Relaxed structures from a DFT study of the gas-phase ligand exchange AlCl3 + Zn(C2H5)2 → Al(C2H5)Cl2 + Zn(C2H5)Cl

They can include metastable forms and fragments. Learned potentials proposed many of the starting structures.

A free molecule (4 C, 10 H and 1 Zn atoms, singlet), relaxed in ωB97X-D3(BJ):
15
pbc="F F F"
Zn -0.084 0.474 0.207
C -1.777 -0.156 0.956
H -2.53 -0.178 0.148
H -2.143 0.602 1.673
C -1.712 -1.531 1.642
H -1.39 -2.324 0.945
H -0.998 -1.539 2.483
H -2.69 -1.842 2.05
C 1.609 1.101 -0.543
H 2.432 0.729 0.093
H 1.644 2.202 -0.448
C 1.86 0.698 -2.006
H 1.874 -0.398 -2.135
H 2.826 1.076 -2.384
H 1.079 1.087 -2.681

A free molecule (2 C, 1 Cl, 5 H and 1 Zn atoms, singlet), relaxed in ωB97X-D3(BJ):
9
pbc="F F F"
Zn -0.711 -1.143 1.198
C -0.597 0.238 -0.16
H -1.227 -0.078 -1.009
H -1.076 1.145 0.247
C 0.827 0.555 -0.64
H 1.319 -0.326 -1.082
H 0.827 1.346 -1.41
H 1.471 0.907 0.183
Cl -0.833 -2.644 2.674

The products' complex (1 Al, 4 C, 3 Cl, 10 H and 1 Zn atoms, singlet), relaxed in ωB97X-D3(BJ):
19
pbc="F F F"
Al 0.023 0.377 2.298
Cl 0.292 2.002 3.607
Cl 1.45 0.632 0.57
Cl -1.823 0.8 1.054
Zn -0.424 1.02 -0.787
C -0.57 1.37 -2.703
H -1.121 0.529 -3.159
H -1.211 2.257 -2.839
C 0.784 1.568 -3.398
H 0.666 1.756 -4.479
H 1.339 2.424 -2.979
H 1.433 0.683 -3.292
C 0.006 -1.464 2.895
H 0.957 -1.67 3.418
H -0.781 -1.573 3.663
C -0.211 -2.477 1.761
H -0.221 -3.518 2.125
H -1.171 -2.307 1.245
H 0.583 -2.409 1

The reactants' complex (1 Al, 4 C, 3 Cl, 10 H and 1 Zn atoms, singlet), relaxed in ωB97X-D3(BJ):
19
pbc="F F F"
Al 1.369 0.919 -1.356
Cl 1.532 1.422 0.681
Cl 1.092 -1.149 -1.637
Cl 2.554 1.945 -2.73
Zn -0.797 -0.354 0.448
C -0.456 -1.73 1.792
H -1.111 -1.557 2.665
H -0.788 -2.694 1.365
C 1.006 -1.842 2.249
H 1.686 -2.017 1.399
H 1.35 -0.919 2.744
H 1.157 -2.671 2.963
C -1.616 0.957 -0.807
H -2.146 1.695 -0.181
H -2.401 0.405 -1.354
C -0.771 1.718 -1.827
H -1.323 2.409 -2.487
H -0.045 2.417 -1.35
H -0.291 1.047 -2.578
